Relaxed structures: P3121 Te(10-10) on Pnnm OsAs2(101)

4 cells of Te(10-10) on 3 of OsAs2(101), with [0001] along [010]; the film is strained by +4.1% and +4.1% in the plane and −4.5% along its normal. The learned potential PET-MAD placed the film on the substrate, for up to three pairs of terminations. DFT then relaxed up to 6 Å on each side of the interface, with the rest of the substrate held and the rest of the film rigid, and the same atoms of each slab alone.

The interface (As108Os54Te72), relaxed in r2SCAN+rVV10:
234
Lattice="6.1967 0 0 0 18.6011 0 0 0 57.6" pbc="T T F"
As 0.846 1.77 6.714
As 2.245 4.871 6.706
As 0.846 7.97 6.714
As 2.245 11.071 6.706
As 0.846 14.171 6.714
As 2.245 17.271 6.706
Os 3.012 2.647 7.201
Os 0.082 5.747 7.2
Os 3.012 8.847 7.201
Os 0.082 11.947 7.2
Os 3.012 15.047 7.201
Os 0.082 18.148 7.2
As 3.945 0.378 7.313
As 5.348 3.477 7.315
As 3.945 6.579 7.313
As 5.348 9.678 7.315
As 3.945 12.779 7.313
As 5.348 15.878 7.315
As 0.824 0.281 9.321
As 2.271 3.384 9.321
As 0.824 6.482 9.321
As 2.271 9.584 9.321
As 0.824 12.682 9.321
As 2.271 15.784 9.321
Os 3.107 1.085 9.753
Os 6.185 4.184 9.753
Os 3.107 7.285 9.753
Os 6.185 10.384 9.753
Os 3.107 13.486 9.753
Os 6.185 16.585 9.753
As 5.355 1.913 10.172
As 3.938 5.016 10.17
As 5.355 8.113 10.172
As 3.938 11.216 10.17
As 5.355 14.314 10.172
As 3.938 17.416 10.17
As 2.269 1.863 11.934
As 0.829 4.963 11.934
As 2.269 8.063 11.934
As 0.829 11.163 11.934
As 2.269 14.264 11.934
As 0.829 17.364 11.934
Os 0 2.668 12.385
Os 3.098 5.769 12.385
Os 0 8.869 12.385
Os 3.098 11.969 12.385
Os 0 15.069 12.385
Os 3.098 18.169 12.385
As 5.368 0.374 12.836
As 3.927 3.474 12.836
As 5.368 6.574 12.836
As 3.927 9.675 12.836
As 5.368 12.775 12.836
As 3.927 15.875 12.836
As 2.269 0.385 14.576
As 0.829 3.485 14.576
As 2.269 6.585 14.576
As 0.829 9.685 14.576
As 2.269 12.785 14.576
As 0.829 15.886 14.576
Os 0 1.19 15.027
Os 3.098 4.29 15.027
Os 0 7.391 15.027
Os 3.098 10.491 15.027
Os 0 13.591 15.027
Os 3.098 16.691 15.027
As 3.927 1.996 15.478
As 5.368 5.096 15.478
As 3.927 8.196 15.478
As 5.368 11.296 15.478
As 3.927 14.397 15.478
As 5.368 17.497 15.478
As 0.829 2.007 17.218
As 2.269 5.107 17.218
As 0.829 8.207 17.218
As 2.269 11.307 17.218
As 0.829 14.407 17.218
As 2.269 17.508 17.218
Os 3.098 2.812 17.669
Os 0 5.913 17.669
Os 3.098 9.013 17.669
Os 0 12.113 17.669
Os 3.098 15.213 17.669
Os 0 18.313 17.669
As 3.927 0.518 18.12
As 5.368 3.618 18.12
As 3.927 6.718 18.12
As 5.368 9.818 18.12
As 3.927 12.919 18.12
As 5.368 16.019 18.12
As 0.829 0.529 19.86
As 2.269 3.629 19.86
As 0.829 6.729 19.86
As 2.269 9.829 19.86
As 0.829 12.929 19.86
As 2.269 16.029 19.86
Os 3.098 1.334 20.311
Os 0 4.434 20.311
Os 3.098 7.535 20.311
Os 0 10.635 20.311
Os 3.098 13.735 20.311
Os 0 16.835 20.311
As 5.368 2.14 20.762
As 3.927 5.24 20.762
As 5.368 8.34 20.762
As 3.927 11.44 20.762
As 5.368 14.541 20.762
As 3.927 17.641 20.762
As 2.269 2.151 22.502
As 0.829 5.251 22.502
As 2.269 8.351 22.502
As 0.829 11.451 22.502
As 2.269 14.551 22.502
As 0.829 17.652 22.502
Os 0 2.956 22.953
Os 3.098 6.056 22.953
Os 0 9.157 22.953
Os 3.098 12.257 22.953
Os 0 15.357 22.953
Os 3.098 18.457 22.953
As 5.368 0.662 23.404
As 3.927 3.762 23.404
As 5.368 6.862 23.404
As 3.927 9.962 23.404
As 5.368 13.062 23.404
As 3.927 16.163 23.404
As 2.271 6.858 25.148
As 0.827 9.959 25.149
As 2.27 13.059 25.149
As 0.829 16.159 25.149
As 2.273 0.658 25.151
As 0.829 3.758 25.15
Os 0.008 1.471 25.601
Os 3.093 4.57 25.601
Os 0.006 7.669 25.598
Os 3.091 10.772 25.599
Os 0.006 13.871 25.599
Os 3.093 16.97 25.599
As 3.932 2.275 26.035
As 5.365 5.374 26.028
As 3.93 8.474 26.025
As 5.363 11.576 26.03
As 3.93 14.674 26.028
As 5.366 17.776 26.026
As 0.886 2.223 27.823
As 2.223 5.324 27.824
As 0.874 8.425 27.819
As 2.215 11.525 27.823
As 0.877 14.626 27.822
As 2.228 17.725 27.824
Os 3.145 3.101 28.21
Os 6.156 6.198 28.202
Os 3.133 9.301 28.197
Os 6.15 12.405 28.206
Os 3.14 15.498 28.204
Os 6.166 18.598 28.2
As 3.873 0.776 28.646
As 5.435 3.875 28.632
As 3.868 6.983 28.626
As 5.424 10.081 28.627
As 3.861 13.177 28.633
As 5.426 16.281 28.615
Te 0.226 0.284 30.808
Te 2.91 3.411 30.838
Te 0.192 6.477 30.821
Te 2.879 9.596 30.804
Te 0.186 12.712 30.827
Te 2.903 15.77 30.829
Te 6.055 9.596 31.231
Te 6.053 15.79 31.241
Te 3.247 0.298 31.255
Te 6.088 3.406 31.259
Te 3.234 6.494 31.259
Te 3.196 12.715 31.29
Te 1.343 1.26 34.299
Te 1.378 5.843 34.254
Te 1.37 10.528 34.275
Te 1.368 15.17 34.266
Te 5.51 4.225 35.206
Te 5.51 8.875 35.206
Te 5.51 13.525 35.206
Te 5.51 18.176 35.206
Te 3.459 1.301 36.19
Te 3.459 5.951 36.19
Te 3.459 10.601 36.19
Te 3.459 15.252 36.19
Te 1.387 3.627 37.909
Te 1.387 8.277 37.909
Te 1.387 12.927 37.909
Te 1.387 17.578 37.909
Te 5.51 1.9 38.898
Te 5.51 6.55 38.898
Te 5.51 11.2 38.898
Te 5.51 15.851 38.898
Te 3.459 3.626 39.882
Te 3.459 8.276 39.882
Te 3.459 12.927 39.882
Te 3.459 17.577 39.882
Te 1.387 1.302 41.601
Te 1.387 5.952 41.601
Te 1.387 10.602 41.601
Te 1.387 15.253 41.601
Te 5.51 4.225 42.59
Te 5.51 8.875 42.59
Te 5.51 13.525 42.59
Te 5.51 18.176 42.59
Te 3.459 1.301 43.575
Te 3.459 5.951 43.575
Te 3.459 10.601 43.575
Te 3.459 15.252 43.575
Te 1.387 3.627 45.294
Te 1.387 8.277 45.294
Te 1.387 12.927 45.294
Te 1.387 17.578 45.294
Te 5.51 1.9 46.282
Te 5.51 6.55 46.282
Te 5.51 11.2 46.282
Te 5.51 15.851 46.282
Te 3.481 3.654 47.234
Te 3.481 8.304 47.234
Te 3.481 12.954 47.234
Te 3.481 17.605 47.234
Te 1.481 1.32 48.981
Te 1.481 5.97 48.981
Te 1.481 10.62 48.981
Te 1.481 15.271 48.981
Te 5.645 4.236 50.045
Te 5.645 8.886 50.045
Te 5.645 13.537 50.045
Te 5.645 18.187 50.045
Te 3.578 1.224 50.892
Te 3.578 5.875 50.892
Te 3.578 10.525 50.892
Te 3.578 15.175 50.892

The strained slab of P3121 Te(10-10) alone (Te72), relaxed in r2SCAN+rVV10:
72
Lattice="6.1967 0 0 0 18.6011 0 0 0 33.6" pbc="T T F"
Te 1.256 3.548 6.639
Te 1.256 8.199 6.639
Te 1.258 12.851 6.638
Te 1.256 17.501 6.639
Te 5.403 1.904 7.54
Te 5.403 6.554 7.54
Te 5.404 11.207 7.54
Te 5.403 15.856 7.54
Te 3.334 3.635 8.549
Te 3.334 8.286 8.549
Te 3.335 12.937 8.549
Te 3.334 17.587 8.549
Te 1.334 1.312 10.307
Te 1.334 5.963 10.307
Te 1.334 10.613 10.307
Te 1.334 15.263 10.307
Te 5.496 4.223 11.27
Te 5.496 8.873 11.27
Te 5.496 13.524 11.27
Te 5.496 18.174 11.27
Te 3.446 1.299 12.255
Te 3.446 5.949 12.255
Te 3.446 10.6 12.255
Te 3.446 15.25 12.255
Te 1.374 3.625 13.974
Te 1.374 8.275 13.974
Te 1.374 12.926 13.974
Te 1.374 17.576 13.974
Te 5.496 1.898 14.963
Te 5.496 6.548 14.963
Te 5.496 11.198 14.963
Te 5.496 15.849 14.963
Te 3.446 3.624 15.947
Te 3.446 8.274 15.947
Te 3.446 12.925 15.947
Te 3.446 17.575 15.947
Te 1.374 1.3 17.666
Te 1.374 5.95 17.666
Te 1.374 10.601 17.666
Te 1.374 15.251 17.666
Te 5.496 4.223 18.655
Te 5.496 8.873 18.655
Te 5.496 13.524 18.655
Te 5.496 18.174 18.655
Te 3.446 1.299 19.639
Te 3.446 5.949 19.639
Te 3.446 10.6 19.639
Te 3.446 15.25 19.639
Te 1.374 3.625 21.358
Te 1.374 8.275 21.358
Te 1.374 12.926 21.358
Te 1.374 17.576 21.358
Te 5.496 1.898 22.347
Te 5.496 6.548 22.347
Te 5.496 11.198 22.347
Te 5.496 15.849 22.347
Te 3.468 3.652 23.298
Te 3.468 8.302 23.298
Te 3.468 12.953 23.298
Te 3.468 17.603 23.298
Te 1.467 1.318 25.046
Te 1.467 5.968 25.046
Te 1.467 10.619 25.046
Te 1.467 15.269 25.046
Te 5.631 4.234 26.11
Te 5.631 8.884 26.11
Te 5.631 13.535 26.11
Te 5.631 18.185 26.11
Te 3.564 1.223 26.957
Te 3.564 5.873 26.957
Te 3.564 10.523 26.957
Te 3.564 15.173 26.957
